Relaxed point defects in Ni2Ga3 (P-3m1)

Each is one defect in a periodic cell, named by the atoms that it adds and removes. Nearby atoms may have rearranged, and its site needn't be the most stable one. Unless it was free, the lattice is the bulk crystal's, which may come from another functional.

One Ni vacancy (Ga36Ni23), relaxed in r2SCAN:
59
Lattice="8.0466 0 -4.846 -4.0233 6.9686 -4.846 4.0233 6.9686 4.846" pbc="T T T"
Ga 2.01 5.8 -6.584
Ga 6.037 5.808 -6.585
Ga 4.023 9.291 -6.623
Ni 4.025 4.644 -5.536
Ni 2.027 8.135 -5.548
Ni 6.023 8.141 -5.548
Ga 6.098 3.448 -4.879
Ga 0.012 6.966 -4.851
Ga 2.018 3.479 -4.833
Ga 4.032 6.964 -4.836
Ga 2.003 10.447 -4.836
Ga 6.034 10.463 -4.836
Ni 4.059 2.328 -4.16
Ni -2.034 5.835 -4.16
Ni 2.014 5.808 -4.159
Ni 6.044 5.775 -4.159
Ni -0.032 9.299 -4.159
Ni 8.044 9.293 -4.159
Ni 6.058 12.8 -4.159
Ni 4.023 9.291 -4.149
Ga 6.04 1.161 -3.117
Ga -0.002 4.633 -3.101
Ga 4.028 4.639 -3.109
Ga 8.043 4.642 -3.117
Ga -2.013 8.135 -3.117
Ga 2.011 8.133 -3.11
Ga 6.033 8.127 -3.11
Ga 4.027 11.614 -3.11
Ga 8.05 11.622 -3.109
Ga 4.023 2.32 -1.739
Ga 2.016 5.811 -1.743
Ga 6.029 5.812 -1.738
Ga 10.056 5.809 -1.739
Ga 0.007 9.294 -1.738
Ga 4.023 9.291 -1.73
Ga 8.041 9.293 -1.743
Ga 2.013 12.77 -1.743
Ga 0 2.323 -1.634
Ni 2.023 1.154 -0.688
Ni 4.021 4.645 -0.69
Ni 8.043 4.63 -0.702
Ni 0 4.659 -0.688
Ni 2.014 8.131 -0.682
Ni 6.033 8.131 -0.682
Ni 10.046 8.124 -0.688
Ni 0 11.617 -0.69
Ni 4.023 11.612 -0.682
Ga 0 0.073 -0.033
Ga 1.948 3.448 -0.033
Ga -0.004 6.981 -0.005
Ga 4.015 6.966 0.013
Ga 8.038 6.959 -0.005
Ga 2.013 10.461 0.013
Ni 1.999 5.774 0.686
Ni 6.034 5.804 0.687
Ni 4.023 9.291 0.706
Ga 4.015 4.645 1.737
Ga 2.023 8.134 1.745
Ga 6.025 8.138 1.745
